Relaxed structures from a DFT study of the aqueous equilibrium CH3N4⁺ ⇌ CH2N4 + H⁺; ligand, in any protonation state: tetrazolate

They can include metastable forms and fragments. Learned potentials proposed many of the starting structures.

A dissolved species (1 C, 3 H and 4 N atoms, charge +1, singlet), relaxed in B3LYP-D4 in a continuum of water:
8
pbc="F F F"
C 0.691 -0.234 0.097
N -0.367 -0.472 0.86
N -1.456 0.13 0.351
N -1.101 0.738 -0.71
N 0.215 0.524 -0.881
H 1.714 -0.583 0.241
H -0.417 -1.026 1.724
H 0.721 0.924 -1.681

A dissolved species with 12 outer waters (1 C, 27 H, 4 N and 12 O atoms, charge +1, singlet), relaxed in B3LYP-D4 in a continuum of water:
44
pbc="F F F"
C 0.178 0.333 -0.676
N 0.581 -0.73 0.005
N 1.317 -1.51 -0.799
N 1.38 -0.953 -1.952
N 0.68 0.189 -1.897
H -0.421 1.163 -0.3
H 0.341 -1.027 1.035
H 0.516 0.859 -2.782
O -1.642 0.698 2.959
H -2.394 0.296 2.441
H -2.008 0.926 3.826
O -2.498 1.992 -3.346
H -2.894 2.839 -3.602
H -2.727 1.879 -2.39
O 2.242 -2.413 3.367
H 2.544 -2.76 2.487
H 2.893 -1.739 3.612
O -2.089 -2.772 0.959
H -1.361 -2.502 1.561
H -2.518 -3.523 1.397
O 0.148 1.734 -3.865
H 0.603 2.606 -3.762
H -0.82 1.903 -3.714
O 2.875 -3.404 0.903
H 2.401 -2.874 0.234
H 3.827 -3.33 0.663
O -3.492 -0.394 1.322
H -3.401 0.182 0.532
H -3.058 -1.249 1.093
O -1.315 2.642 1.019
H -1.395 2.062 1.814
H -1.418 3.549 1.342
O -0.085 -1.481 2.395
H 0.732 -1.742 2.898
H -0.519 -0.706 2.825
O 5.583 -3.238 0.304
H 5.891 -2.324 0.201
H 5.807 -3.665 -0.538
O -3.192 1.623 -0.684
H -4.034 2.093 -0.582
H -2.559 2.094 -0.084
O 1.427 4.147 -3.593
H 1.549 4.404 -2.666
H 2.325 4.125 -3.96

A dissolved species with 12 outer waters (1 C, 27 H, 4 N and 12 O atoms, charge +1, singlet), relaxed in B3LYP-D4 in a continuum of water:
44
pbc="F F F"
C 1.163 0.378 -0.119
N 1.653 -0.332 0.887
N 2.982 -0.445 0.743
N 3.317 0.177 -0.327
N 2.206 0.695 -0.872
H 0.124 0.649 -0.288
H 1.088 -0.768 1.71
H 2.182 1.249 -1.825
O -1.135 2.756 -1.153
H -0.261 3.126 -0.959
H -0.976 2.117 -1.889
O 1.583 4.606 -2.558
H 1.809 4.828 -1.64
H 0.648 4.852 -2.643
O -1.727 -1.386 0.521
H -2.513 -1.966 0.649
H -1.152 -1.523 1.303
O -0.64 0.914 -3.149
H -0.665 -0.002 -2.75
H -1.233 0.892 -3.914
O -0.679 -1.522 -2.03
H 0.231 -1.889 -1.966
H -1.019 -1.497 -1.104
O -2.255 1.309 0.953
H -1.833 1.827 0.228
H -2.112 0.363 0.717
O 1.903 1.932 -3.125
H 1.794 2.897 -2.935
H 0.987 1.597 -3.29
O 0.036 -1.239 2.712
H -0.34 -0.404 3.099
H 0.315 -1.823 3.459
O -1.061 1.147 3.395
H -0.391 1.838 3.51
H -1.469 1.32 2.505
O 0.809 -2.849 4.784
H 0.426 -3.741 4.746
H 1.767 -2.997 4.812
O 1.896 -2.593 -1.93
H 2.199 -2.765 -1.024
H 2.561 -1.989 -2.295
O -3.988 -2.957 0.76
H -4.425 -2.877 1.622
H -3.803 -3.906 0.671

A dissolved species with 12 outer waters (1 C, 27 H, 4 N and 12 O atoms, charge +1, singlet), relaxed in B3LYP-D4 in a continuum of water:
44
pbc="F F F"
C 0.055 -1.167 1.357
N -0.749 -2.025 1.973
N -1.54 -2.613 1.062
N -1.246 -2.144 -0.093
N -0.264 -1.249 0.069
H 0.828 -0.517 1.793
H -0.83 -2.277 3.037
H 0.173 -0.697 -0.779
O -2.683 -4.739 4.524
H -2.267 -5.59 4.731
H -2.959 -4.806 3.575
O -0.95 -2.686 4.485
H -1.333 -1.976 5.024
H -1.587 -3.452 4.553
O -0.388 1.167 -5.411
H 0.159 0.377 -5.173
H -1.165 0.811 -5.87
O 0.816 0.071 -1.887
H 0.215 0.808 -2.169
H 1.625 0.501 -1.498
O -3.355 -4.75 1.867
H -4.273 -4.48 1.711
H -2.811 -4.011 1.521
O 2.929 1.212 -0.661
H 3.81 1.149 -1.06
H 2.732 2.188 -0.579
O 2.345 0.788 2.083
H 2.645 0.841 1.151
H 1.91 1.654 2.234
O 2.24 3.772 -0.27
H 1.782 3.705 0.595
H 1.545 4.022 -0.927
O 0.413 4.398 -2.23
H -0.268 5.042 -1.982
H -0.082 3.58 -2.477
O -0.81 2.022 -2.876
H -0.757 1.76 -3.834
H -1.745 1.944 -2.632
O 1.22 -0.862 -4.473
H 0.861 -1.759 -4.555
H 1.128 -0.634 -3.517
O 1.103 3.34 2.281
H 0.135 3.337 2.344
H 1.396 3.944 2.982
